Relaxed structures from a DFT study of one H2 molecule in hydrogenated amorphous silicon carbide (SiC:H) with 42% H (modelled as Si40C44H60)

They can include metastable forms, forms that only their symmetry keeps from distorting, and reference structures, such as a clean host or a free molecule. Many lattices were held, and may come from another functional. Learned potentials proposed many of the starting structures, and made any amorphous part.

A cell of the film with one added H2 (44 C, 62 H and 40 Si atoms), relaxed in r2SCAN+rVV10:
146
Lattice="10.943 0.0954 0.0464 0.0958 11.2304 -0.11 0.0471 -0.1086 11.5707" pbc="T T T"
H 4.729 2.081 0.001
Si 9.616 3.108 0.028
Si 8.387 5.741 0.044
H 0.743 7.314 0.02
H 7.913 10.875 0.037
C 7.883 3.947 0.062
H 7.153 7.882 0.107
H 3.069 1.06 0.173
C 6.877 6.824 0.22
H 5.608 10.995 0.24
Si 4.024 4.332 0.378
H 10.069 9.67 0.402
C 10.856 10.417 0.561
Si 1.587 9.502 0.704
Si 3.068 6.858 0.844
C 1.39 7.656 0.832
H 2.783 3.823 1.038
H 10.601 5.917 1.07
C 4.484 8.049 1.162
C 7.002 1.777 1.506
C 9.586 5.895 1.48
H 10.61 10.985 1.468
H 6.049 1.238 1.604
Si 6.926 3.693 1.683
C 5.343 4.802 1.672
Si 5.823 6.731 1.731
H 0.347 2.843 1.79
C 10.191 2.958 1.811
H 0.907 7.375 1.77
H 7.865 10.021 1.921
H 2.997 5.922 2.002
H 9.432 6.863 1.957
H 2.898 11.169 1.956
C 2.509 10.168 2.183
H 9.842 2.054 2.324
H 7.6 1.399 2.35
H 7.369 9.892 2.466
H 4.86 4.507 2.612
Si 3.869 8.977 2.644
Si 9.562 4.492 2.721
H 10.179 8.501 2.742
H 7.668 7.616 3.02
H 1.845 10.282 3.049
C 7.795 4.215 3.304
H 4.667 1.078 3.393
C 6.716 7.184 3.372
H 3.167 7.857 3.372
H 9.341 0.145 3.835
H 10.496 4.78 3.85
C 10.411 8.183 3.763
H 7.83 3.314 3.944
H 10.22 7.115 3.869
H 0.549 8.236 3.863
C 4.998 9.66 3.918
H 4.634 5.568 3.998
H 0.17 10.857 3.979
H 2.162 1.405 4.131
H 5.335 2.74 4.314
H 7.538 0.419 4.413
Si 7.029 5.632 4.357
Si 5.108 0.201 4.507
C 10.123 11.007 4.496
Si 6.218 8.494 4.686
C 5.204 5.355 4.912
Si 9.612 9.292 5.013
H 2.666 3.679 5.076
C 6.795 0.608 5.195
H 9.259 5.788 5.237
H 2.477 9.018 5.297
H 6.863 1.668 5.447
H 2.922 6.63 5.381
Si 4.984 3.607 5.457
C 7.784 9.121 5.511
Si 3.884 9.489 5.462
Si 2.512 1.386 5.583
H 9.826 2.281 5.615
H 0.997 5.757 5.845
C 8.302 5.942 5.757
C 3.843 0.12 5.914
C 3.146 3.168 5.941
Si 10.157 0.906 6.082
H 0.296 4.164 6.093
Si 4.229 6.463 6.084
H 1.327 10.831 6.11
C 5.012 8.143 6.231
C 1.052 0.654 6.521
Si 7.42 10.734 6.52
C 0.823 4.982 6.6
Si 8.422 7.711 6.634
H 0.114 8.004 6.717
C 10.114 8.654 6.719
C 6.269 3.649 6.823
Si 7.942 4.545 7.055
H 6.502 2.644 7.186
Si 2.428 4.316 7.314
H 10.006 3.081 7.415
H 0.152 5.383 7.367
C 8.956 0.276 7.457
H 5.31 1.615 7.515
Si 4.529 0.386 7.602
C 3.822 5.553 7.677
C 5.987 10.383 7.823
C 9.108 3.287 8.007
H 1.383 7.093 7.998
Si 5.745 8.483 7.954
H 2.819 9.418 8.048
Si 9.935 9.977 8.099
Si 5.137 4.294 8.19
C 7.473 7.754 8.262
Si 1.378 0.636 8.351
H 0.537 1.747 8.836
H 9.502 3.898 8.827
Si 7.735 5.957 8.812
C 3.227 0.854 8.937
Si 8.684 1.615 8.859
C 1.693 7.304 9.026
C 0.526 10.413 9.019
C 2.16 3.678 9.074
Si 3.417 6.561 9.23
Si 1.891 9.15 9.215
Si 3.745 2.698 9.344
H 1.232 3.149 9.263
Si 8.202 9.145 9.42
C 6.284 4.924 9.501
C 4.856 7.765 9.496
Si 6.561 10.895 9.513
H 2.114 4.58 9.694
H 10.017 5.347 9.738
H 0.961 6.833 9.686
C 7.04 1.481 9.787
C 9.207 6.04 9.972
H 9.626 7.049 9.952
Si 6.544 3.269 10.406
Si 5.583 6.3 10.509
Si 3.467 0.032 10.639
C 9.542 1.414 10.62
H 8.644 8.645 10.745
Si 10.941 0.219 10.786
C 2.734 9.603 10.784
C 5.29 10.55 10.833
C 4.776 2.864 10.939
H 1.213 0.95 11.005
H 10.648 3.923 10.98
C 3.793 5.785 10.957
Si 4.477 8.863 11.007
Si 7.879 0.993 11.444

A cell of the film with one added H2 (44 C, 62 H and 40 Si atoms), relaxed in r2SCAN+rVV10:
146
Lattice="10.943 0.0954 0.0464 0.0958 11.2304 -0.11 0.0471 -0.1086 11.5707" pbc="T T T"
H 4.719 2.088 0.001
Si 9.604 3.099 0.04
Si 8.384 5.737 0.048
H 0.74 7.307 0.021
C 7.874 3.945 0.066
H 7.156 7.882 0.104
H 7.898 10.864 0.094
H 3.063 1.062 0.17
C 6.877 6.825 0.215
H 5.6 10.999 0.233
Si 4.019 4.343 0.365
H 10.065 9.668 0.407
C 10.856 10.412 0.561
Si 1.585 9.498 0.701
Si 3.075 6.867 0.826
C 1.392 7.65 0.829
H 2.774 3.835 1.016
H 10.596 5.905 1.089
C 4.486 8.059 1.15
C 6.984 1.777 1.509
C 9.577 5.888 1.492
H 10.613 10.984 1.467
H 6.031 1.238 1.604
Si 6.906 3.694 1.681
C 5.331 4.81 1.665
Si 5.819 6.738 1.723
H 0.329 2.842 1.81
C 10.173 2.953 1.827
H 0.918 7.365 1.771
H 3.028 5.933 1.978
H 9.423 6.856 1.967
H 2.893 11.169 1.951
C 2.507 10.167 2.179
H 9.826 2.047 2.339
H 7.581 1.402 2.356
H 4.844 4.518 2.604
Si 3.872 8.981 2.636
Si 9.53 4.484 2.731
H 10.18 8.504 2.738
H 7.663 7.632 3.011
H 1.843 10.28 3.046
H 2.08 4.459 3.06
C 7.764 4.213 3.304
H 4.658 1.088 3.396
C 6.712 7.193 3.364
H 3.179 7.854 3.364
H 1.544 4.548 3.573
H 9.342 0.148 3.835
C 10.412 8.186 3.759
H 7.796 3.315 3.947
H 10.419 4.77 3.892
H 10.222 7.118 3.866
H 0.551 8.24 3.857
C 4.999 9.669 3.909
H 4.623 5.566 3.995
H 0.171 10.863 3.98
H 2.163 1.421 4.137
H 5.328 2.745 4.315
H 7.533 0.418 4.408
Si 7.018 5.639 4.354
Si 5.105 0.207 4.503
C 10.123 11.01 4.496
Si 6.218 8.504 4.677
C 5.196 5.359 4.909
Si 9.614 9.294 5.012
H 2.677 3.672 5.099
C 6.793 0.613 5.191
H 9.25 5.795 5.231
H 2.478 9.021 5.284
H 6.865 1.673 5.441
H 2.915 6.637 5.382
Si 4.984 3.611 5.461
C 7.785 9.126 5.506
Si 3.885 9.492 5.455
Si 2.513 1.39 5.589
H 9.824 2.285 5.615
H 0.999 5.757 5.847
C 8.294 5.947 5.753
C 3.842 0.121 5.912
C 3.155 3.163 5.961
Si 10.155 0.91 6.083
H 0.302 4.159 6.085
Si 4.224 6.469 6.079
H 1.324 10.834 6.111
C 5.012 8.148 6.223
C 1.05 0.657 6.522
Si 7.419 10.738 6.516
C 0.825 4.977 6.597
Si 8.419 7.714 6.63
H 0.112 8.005 6.717
C 10.113 8.655 6.718
C 6.272 3.653 6.822
Si 7.943 4.548 7.054
H 6.503 2.647 7.185
Si 2.43 4.317 7.319
H 10.003 3.076 7.42
H 0.148 5.374 7.362
C 8.953 0.279 7.456
H 5.309 1.617 7.514
Si 4.527 0.388 7.599
C 3.823 5.557 7.673
C 5.986 10.386 7.819
Si 5.745 8.487 7.947
C 9.107 3.286 8.012
H 1.38 7.095 7.992
H 2.816 9.424 8.044
Si 9.932 9.979 8.097
Si 5.138 4.298 8.188
C 7.473 7.756 8.259
Si 1.374 0.64 8.351
H 0.533 1.75 8.837
H 9.503 3.899 8.83
Si 7.739 5.96 8.812
C 3.223 0.858 8.934
Si 8.681 1.614 8.865
C 1.693 7.308 9.019
C 0.522 10.415 9.017
C 2.157 3.684 9.079
Si 3.419 6.568 9.22
Si 1.888 9.153 9.21
Si 3.742 2.701 9.341
H 1.23 3.153 9.266
Si 8.2 9.147 9.418
C 6.287 4.924 9.498
C 4.858 7.771 9.487
Si 6.556 10.897 9.509
H 2.113 4.584 9.701
H 10.02 5.346 9.743
H 0.964 6.834 9.682
C 7.037 1.477 9.793
C 9.208 6.038 9.977
H 9.627 7.047 9.962
Si 6.541 3.268 10.406
Si 5.585 6.305 10.499
Si 3.461 0.035 10.635
C 9.532 1.405 10.631
H 8.644 8.645 10.741
Si 10.937 0.215 10.788
C 2.731 9.604 10.78
C 5.283 10.557 10.825
C 4.771 2.869 10.936
C 3.795 5.792 10.941
H 1.207 0.95 11.005
H 10.64 3.911 10.993
Si 4.477 8.869 10.998
Si 7.869 0.977 11.457

A cell of the film with one added H2 (44 C, 62 H and 40 Si atoms), relaxed in r2SCAN+rVV10:
146
Lattice="10.943 0.0954 0.0464 0.0958 11.2304 -0.11 0.0471 -0.1086 11.5707" pbc="T T T"
H 4.702 2.099 0.009
Si 9.6 3.094 0.029
Si 8.382 5.733 0.038
H 0.738 7.321 0.007
C 7.871 3.941 0.059
H 7.156 7.879 0.106
H 7.892 10.86 0.099
H 3.062 1.057 0.171
C 6.874 6.822 0.211
H 5.601 10.989 0.237
Si 4.008 4.359 0.335
H 10.063 9.667 0.424
C 10.853 10.412 0.573
Si 1.584 9.5 0.704
Si 3.064 6.864 0.826
C 1.385 7.655 0.823
H 2.704 3.916 0.903
H 10.599 5.901 1.058
C 4.481 8.051 1.152
C 6.977 1.777 1.509
C 9.584 5.886 1.471
H 10.616 10.987 1.478
H 6.019 1.245 1.597
Si 6.905 3.694 1.676
C 5.319 4.805 1.654
Si 5.814 6.731 1.718
H 0.333 2.826 1.789
C 10.177 2.947 1.811
H 0.902 7.364 1.758
H 9.437 6.854 1.948
H 2.993 5.922 1.979
H 2.898 11.168 1.95
C 2.51 10.167 2.181
H 9.824 2.046 2.328
H 3.069 2.707 2.301
H 7.566 1.397 2.36
H 4.828 4.509 2.589
Si 3.871 8.977 2.638
Si 9.553 4.486 2.714
H 10.166 8.507 2.735
H 3.498 2.306 2.764
H 7.663 7.629 3.001
H 1.848 10.283 3.048
C 7.782 4.215 3.293
H 4.695 1.058 3.404
C 6.715 7.187 3.358
H 3.17 7.854 3.363
H 9.35 0.149 3.84
H 10.483 4.772 3.846
H 0.545 8.234 3.843
C 10.406 8.185 3.753
H 7.812 3.315 3.934
H 10.211 7.118 3.859
C 5 9.656 3.914
H 4.634 5.561 3.983
H 0.177 10.859 3.99
H 2.117 1.35 4.161
H 5.345 2.732 4.307
Si 7.028 5.633 4.346
H 7.538 0.409 4.415
Si 5.115 0.188 4.519
C 10.128 11.007 4.503
Si 6.222 8.494 4.676
C 5.204 5.35 4.898
Si 9.616 9.29 5.013
H 2.66 3.656 5.057
C 6.8 0.6 5.202
H 9.257 5.783 5.228
H 2.478 9.01 5.289
H 6.866 1.661 5.45
Si 4.984 3.602 5.445
H 2.925 6.63 5.368
C 7.788 9.118 5.507
Si 3.886 9.479 5.459
Si 2.504 1.367 5.596
H 9.828 2.278 5.627
C 8.301 5.937 5.749
H 0.994 5.747 5.822
C 3.843 0.108 5.921
C 3.144 3.156 5.926
Si 10.157 0.902 6.093
H 0.291 4.156 6.085
Si 4.231 6.459 6.07
H 1.32 10.822 6.133
C 5.017 8.137 6.222
C 1.046 0.646 6.542
Si 7.424 10.728 6.522
C 0.822 4.977 6.583
Si 8.424 7.705 6.629
H 0.116 8 6.715
C 10.117 8.649 6.718
C 6.266 3.643 6.814
Si 7.939 4.537 7.047
H 6.496 2.637 7.177
Si 2.428 4.312 7.297
H 10.006 3.077 7.436
H 0.156 5.385 7.351
C 8.954 0.269 7.462
H 5.306 1.609 7.519
Si 4.528 0.378 7.606
C 3.822 5.549 7.661
C 5.99 10.379 7.821
Si 5.749 8.482 7.943
C 9.099 3.277 8.015
H 1.383 7.101 7.981
H 2.811 9.424 8.047
Si 9.933 9.97 8.102
Si 5.135 4.291 8.181
C 7.476 7.749 8.257
Si 1.371 0.632 8.367
H 9.478 3.891 8.84
Si 7.735 5.951 8.804
C 3.223 0.849 8.939
Si 8.675 1.603 8.867
H 0.533 1.741 8.857
C 1.694 7.305 9.01
C 0.518 10.407 9.028
C 2.157 3.679 9.057
H 1.226 3.155 9.248
Si 3.421 6.569 9.208
Si 1.886 9.148 9.214
Si 3.739 2.695 9.333
Si 8.201 9.137 9.42
C 6.281 4.92 9.492
C 4.858 7.773 9.478
Si 6.556 10.887 9.513
H 2.116 4.584 9.674
H 10.017 5.338 9.735
H 0.967 6.823 9.668
C 7.03 1.47 9.794
H 9.625 7.039 9.949
C 9.205 6.03 9.966
Si 6.534 3.264 10.403
Si 5.586 6.309 10.49
Si 3.462 0.03 10.639
C 9.525 1.396 10.63
H 8.648 8.635 10.743
Si 10.931 0.209 10.796
C 2.729 9.6 10.782
C 5.283 10.549 10.829
C 4.761 2.87 10.93
C 3.798 5.81 10.93
H 1.2 0.945 11.014
H 10.635 3.903 10.976
Si 4.473 8.863 10.997
Si 7.863 0.973 11.46

A cell of the film with one added H2 (44 C, 62 H and 40 Si atoms), relaxed in r2SCAN+rVV10:
146
Lattice="10.943 0.0954 0.0464 0.0958 11.2304 -0.11 0.0471 -0.1086 11.5707" pbc="T T T"
C 7.885 3.97 0.047
Si 8.379 5.77 0.026
H 0.741 7.344 0.031
H 7.131 7.899 0.098
H 7.908 10.889 0.12
H 3.074 1.067 0.195
C 6.863 6.839 0.212
H 5.616 10.979 0.26
Si 4.022 4.345 0.38
H 10.069 9.69 0.45
C 10.861 10.434 0.597
Si 1.591 9.517 0.727
C 1.389 7.673 0.847
Si 3.062 6.868 0.851
H 2.788 3.828 1.046
H 10.591 5.977 1.03
C 4.479 8.058 1.168
H 5.933 1.37 1.443
C 6.938 1.813 1.485
C 9.58 5.96 1.451
H 10.626 11.008 1.503
H 0.469 3.249 1.563
C 10.337 3.127 1.699
Si 6.931 3.728 1.67
C 5.343 4.823 1.667
Si 5.819 6.75 1.729
H 0.905 7.385 1.782
H 9.422 6.937 1.906
H 2.99 5.93 2.007
H 2.912 11.182 1.97
H 10.261 2.163 2.204
C 2.522 10.182 2.199
H 7.379 1.327 2.365
H 4.87 4.516 2.608
Si 9.58 4.556 2.684
Si 3.882 8.991 2.655
H 10.225 8.489 2.801
H 7.665 7.666 3.007
H 1.863 10.299 3.067
C 7.805 4.279 3.269
H 4.69 1.1 3.413
H 8.752 1.793 3.407
C 6.718 7.223 3.364
H 3.185 7.872 3.39
H 10.494 4.83 3.833
C 10.431 8.123 3.811
H 9.574 11.24 3.753
H 7.807 3.407 3.936
H 10.201 7.061 3.869
H 0.572 8.135 3.93
C 5.014 9.682 3.923
H 9.154 1.961 4.002
H 4.635 5.587 3.99
H 0.285 10.733 4.109
H 2.147 1.389 4.158
H 5.356 2.756 4.308
Si 7.037 5.67 4.341
H 7.563 0.359 4.44
Si 5.129 0.217 4.521
C 10.217 10.913 4.571
Si 6.232 8.516 4.69
C 5.212 5.374 4.901
H 2.662 3.676 5.062
Si 9.651 9.229 5.074
C 6.822 0.595 5.211
H 9.258 5.799 5.255
H 2.488 9.046 5.298
H 6.924 1.658 5.437
Si 4.989 3.624 5.446
H 2.927 6.644 5.376
C 7.804 9.114 5.533
Si 3.899 9.506 5.466
Si 2.524 1.386 5.603
H 9.893 2.221 5.665
H 0.99 5.762 5.831
C 8.294 5.946 5.763
C 3.867 0.135 5.929
C 3.15 3.178 5.93
Si 10.203 0.842 6.133
H 0.296 4.167 6.085
Si 4.233 6.478 6.079
C 5.017 8.157 6.233
H 1.392 10.81 6.173
Si 7.436 10.724 6.541
C 1.091 0.631 6.567
C 0.822 4.988 6.588
Si 8.409 7.699 6.666
C 6.26 3.655 6.82
H 0.096 7.935 6.802
C 10.112 8.604 6.786
Si 7.931 4.544 7.053
H 6.487 2.645 7.174
Si 2.429 4.327 7.301
H 9.987 3.067 7.401
H 0.152 5.388 7.357
C 8.969 0.251 7.487
Si 4.541 0.392 7.622
H 5.325 1.62 7.554
C 3.819 5.565 7.671
C 5.993 10.385 7.841
C 9.098 3.279 8.003
H 1.372 7.103 8.014
Si 5.736 8.49 7.963
H 2.812 9.422 8.07
Si 9.936 9.953 8.144
Si 5.129 4.301 8.185
C 7.454 7.757 8.284
Si 1.39 0.632 8.391
H 9.505 3.897 8.812
Si 7.718 5.958 8.81
Si 8.684 1.607 8.872
H 0.541 1.741 8.866
C 3.235 0.857 8.96
C 1.685 7.307 9.042
C 2.155 3.686 9.057
C 0.525 10.41 9.054
H 1.225 3.157 9.238
Si 3.408 6.566 9.232
Si 1.89 9.151 9.24
Si 3.739 2.708 9.341
C 6.271 4.929 9.5
C 4.841 7.772 9.499
Si 8.192 9.139 9.452
Si 6.561 10.895 9.533
H 2.103 4.586 9.679
H 10.006 5.369 9.722
H 0.956 6.832 9.702
C 7.04 1.479 9.803
H 9.612 7.071 9.917
C 9.196 6.061 9.952
Si 6.539 3.276 10.404
Si 5.57 6.307 10.507
C 9.537 1.415 10.639
Si 3.473 0.039 10.661
Si 10.94 0.226 10.814
H 10.599 3.939 10.8
H 8.63 8.643 10.78
C 2.734 9.612 10.804
C 4.768 2.88 10.934
C 5.291 10.551 10.851
H 1.213 0.959 11.027
C 3.782 5.795 10.96
Si 4.472 8.867 11.015
Si 7.877 1.001 11.469
Si 9.674 3.045 11.537
H 4.757 1.984 11.558

A cell of the film with one added H2 (44 C, 62 H and 40 Si atoms), relaxed in r2SCAN+rVV10:
146
Lattice="10.943 0.0954 0.0464 0.0958 11.2304 -0.11 0.0471 -0.1086 11.5707" pbc="T T T"
Si 9.577 3.111 0.013
Si 8.342 5.743 0.016
H 0.712 7.309 0.008
C 7.845 3.945 0.052
H 7.103 7.877 0.091
H 7.878 10.857 0.108
H 3.04 1.044 0.182
C 6.832 6.818 0.205
H 5.572 10.973 0.249
Si 3.989 4.321 0.375
H 10.037 9.667 0.407
C 10.829 10.408 0.562
Si 1.555 9.489 0.704
Si 3.031 6.845 0.84
C 1.355 7.644 0.826
H 2.752 3.81 1.039
H 10.555 5.931 1.022
C 4.446 8.036 1.161
C 9.541 5.932 1.435
C 6.978 1.777 1.519
H 10.587 10.982 1.467
H 6.027 1.235 1.625
H 0.328 2.931 1.746
Si 6.894 3.694 1.677
C 5.309 4.797 1.667
Si 5.788 6.725 1.723
C 10.172 3.015 1.79
H 0.866 7.359 1.76
H 9.398 6.91 1.893
H 2.958 5.907 1.997
H 2.865 11.155 1.958
C 2.476 10.153 2.183
H 9.862 2.111 2.329
H 7.583 1.411 2.365
H 4.827 4.501 2.607
Si 3.837 8.966 2.645
Si 9.518 4.548 2.685
H 10.139 8.533 2.733
H 7.636 7.63 3.006
H 1.812 10.267 3.049
C 7.767 4.23 3.288
H 4.635 1.074 3.42
C 6.687 7.187 3.361
H 3.138 7.846 3.377
C 10.369 8.194 3.748
H 9.314 0.149 3.839
H 10.428 4.904 3.809
H 10.161 7.128 3.837
H 0.509 8.228 3.846
H 7.835 3.33 3.926
C 4.967 9.653 3.917
H 0.845 2.601 4.003
H 4.605 5.563 3.99
H 0.142 10.861 3.991
H 2.245 1.289 4.131
H 5.324 2.741 4.296
H 0.519 3.215 4.269
Si 7 5.635 4.349
H 7.511 0.402 4.423
Si 5.084 0.187 4.52
C 10.092 11.011 4.503
Si 6.191 8.492 4.679
C 5.176 5.35 4.904
Si 9.582 9.292 5.015
H 2.643 3.644 5.064
C 6.771 0.595 5.205
H 9.228 5.785 5.229
H 2.452 9.012 5.3
Si 4.963 3.599 5.443
H 2.893 6.623 5.378
H 6.839 1.657 5.452
C 7.756 9.115 5.511
Si 3.862 9.474 5.469
Si 2.514 1.351 5.593
H 9.737 2.271 5.664
H 0.957 5.704 5.808
C 8.273 5.934 5.752
C 3.837 0.094 5.944
C 3.131 3.144 5.93
Si 10.118 0.903 6.097
Si 4.201 6.453 6.078
H 1.285 10.826 6.105
H 0.231 4.138 6.156
C 4.988 8.13 6.229
C 1.024 0.652 6.514
Si 7.393 10.721 6.53
C 0.795 4.966 6.602
Si 8.393 7.702 6.631
C 10.086 8.644 6.717
C 6.239 3.635 6.814
H 11.028 8.089 6.758
Si 7.91 4.529 7.046
H 6.47 2.629 7.172
Si 2.404 4.296 7.301
H 0.158 5.413 7.373
C 8.927 0.256 7.47
H 5.297 1.597 7.542
H 9.986 3.085 7.469
Si 4.514 0.368 7.624
C 3.792 5.538 7.668
C 5.967 10.365 7.838
C 9.063 3.272 8.027
H 1.356 7.094 7.985
Si 5.716 8.469 7.954
H 2.791 9.409 8.05
Si 9.907 9.959 8.105
Si 5.106 4.279 8.182
Si 1.351 0.625 8.349
C 7.443 7.743 8.26
H 0.508 1.732 8.837
Si 7.696 5.944 8.796
C 3.199 0.84 8.944
Si 8.649 1.593 8.871
H 9.417 3.885 8.863
C 1.66 7.295 9.016
C 0.498 10.403 9.018
C 2.13 3.663 9.062
Si 3.381 6.547 9.221
Si 1.862 9.14 9.214
Si 3.714 2.685 9.341
H 1.201 3.136 9.251
Si 8.178 9.124 9.43
C 6.249 4.909 9.493
C 4.82 7.751 9.49
Si 6.536 10.873 9.529
H 2.082 4.569 9.677
H 9.979 5.332 9.723
H 0.923 6.821 9.668
C 7.009 1.457 9.805
C 9.17 6.028 9.947
H 9.593 7.035 9.925
Si 6.509 3.255 10.404
Si 5.543 6.285 10.499
Si 3.436 0.019 10.645
C 9.508 1.398 10.634
Si 10.914 0.209 10.788
H 8.625 8.617 10.75
C 2.702 9.59 10.784
C 5.257 10.533 10.84
C 4.742 2.854 10.937
H 10.602 3.913 10.936
H 1.185 0.942 11.004
C 3.754 5.772 10.95
Si 4.442 8.847 11.005
Si 7.851 0.97 11.467
H 4.742 1.961 11.569

A cell of the film with one added H2 (44 C, 62 H and 40 Si atoms), relaxed in r2SCAN+rVV10:
146
Lattice="11.4474 0.0899 0.2457 0.0923 10.924 -0.1013 0.2457 -0.1011 11.2469" pbc="T T T"
C 1.936 2.466 0.182
Si 3.073 0.95 0.26
H 6.284 9.397 0.361
H 2.832 9.462 0.376
C 2.173 10.343 0.418
C 3.385 5.399 0.478
H 5.396 0.527 0.969
H 7.349 2.731 1.043
C 9.487 5.035 1.004
Si 5.155 5.865 0.965
C 8.626 8.074 0.963
Si 10.483 8.658 0.981
C 10.599 2.045 1.056
H 10.492 5.429 1.207
H 4.874 7.287 1.232
H 11.295 7.48 1.399
Si 9.556 0.539 1.531
C 4.509 0.923 1.479
H 2.892 5.393 1.464
Si 0.759 2.477 1.701
H 5.355 3.664 1.787
H 4.774 1.889 1.913
H 9.028 4.842 1.988
Si 1.237 10.344 2.024
H 7.106 9.989 2.15
C 10.814 10.102 2.153
H 4.295 0.237 2.308
C 5.583 4.604 2.314
H 2.047 8.044 2.306
H 7.259 1.063 2.379
H 0.711 3.813 2.354
H 6.67 4.581 2.471
H 5.472 8.121 2.606
Si 7.734 8.75 2.645
C 8.26 1.134 2.817
H 6.472 6.705 2.784
C 1.334 1.132 2.877
H 8.486 2.202 2.92
C 2.158 8.957 2.907
H 3.223 9.222 2.878
H 2.389 1.33 3.107
C 6.288 7.699 3.195
H 10.755 7.9 3.535
H 8.62 6.183 3.619
H 3.347 5.106 3.725
H 0.811 1.199 3.835
Si 10.478 9.317 3.849
H 1.916 8.713 3.939
H 4.413 2.017 3.96
H 7.879 3.537 4.044
Si 4.707 4.534 3.969
H 10.594 4.38 4.118
H 0.804 6.854 4.077
C 8.672 9.388 4.188
Si 8.278 0.422 4.569
H 10.557 1.501 4.581
H 5.132 9.874 4.588
C 4.565 2.794 4.716
C 8.739 6.269 4.708
Si 5.566 7.377 4.901
C 0.411 6.523 5.037
H 4.155 7.865 4.972
C 7.702 3.515 5.125
Si 10.436 5.441 5.165
H 0.929 9.945 5.16
H 3.173 10.521 5.151
C 5.579 5.57 5.261
H 2.586 0.146 5.358
C 9.83 1.366 5.387
H 1.959 2.234 5.413
H 1.189 5.949 5.542
Si 8.428 7.965 5.462
C 11.35 9.671 5.53
Si 7.402 5.278 5.582
Si 6.159 2.522 5.654
C 6.743 0.729 5.767
H 2.689 5.186 5.758
Si 5.875 9.993 5.879
Si 3.193 2.759 6.058
Si 9.207 3.012 6.122
C 6.672 8.221 6.143
H 8.2 9.961 6.274
Si 11.349 8.011 6.449
Si 10.307 0.025 6.631
C 3.066 4.543 6.554
C 10.256 4.554 6.819
Si 4.823 5 6.908
C 9.575 7.736 6.974
C 8.738 10.399 7.099
H 0.849 2.755 7.31
C 5.755 3.378 7.335
H 4.291 8.906 7.32
H 2.457 4.682 7.447
C 4.827 9.857 7.402
Si 7.541 0.912 7.478
C 7.617 5.668 7.462
H 1.67 6.887 7.509
H 4.08 10.629 7.537
C 8.476 2.52 7.689
C 0.955 7.687 7.735
H 2.902 0.916 7.818
C 3.406 1.882 7.759
Si 9.369 6.041 7.787
Si 6.586 7.262 7.845
H 1.561 8.582 7.936
H 4.023 7.05 8.026
Si 11.453 3.912 8.139
C 4.92 6.429 8.148
Si 7.309 3.944 8.152
Si 8.883 8.973 8.204
H 0.405 0.633 8.253
H 0.842 4.958 8.328
C 10.817 0.398 8.389
H 2.751 2.538 8.358
Si 5.091 2.186 8.631
Si 9.69 1.835 8.899
Si 5.894 9.943 8.95
C 6.455 0.792 9.011
H 2.084 10.113 8.96
C 7.278 8.596 9.117
H 4.868 6.03 9.17
H 2.689 4.227 9.474
C 9.918 6.318 9.638
Si 11.577 7.389 9.638
Si 10.2 10.078 9.65
C 10.845 3.031 9.763
H 10.41 5.36 9.882
H 3.869 0.71 10.137
H 4.991 9.659 10.094
H 6.615 6.366 10.215
H 1.091 6.451 10.161
Si 1.301 10.257 10.218
Si 7.963 1.156 10.258
C 5.04 3.091 10.295
Si 6.789 3.943 10.377
Si 0.564 1.724 10.528
C 11.421 9.024 10.544
Si 3.318 3.756 10.736
H 5.236 2.284 11.011
C 6.913 5.706 11.043
Si 7.864 9.072 11.001
C 8.947 10.666 11.028
H 3.179 6.143 11.188
C 7.96 2.754 11.26
Si 8.772 6.268 11.325
Si 9.815 3.268 11.406
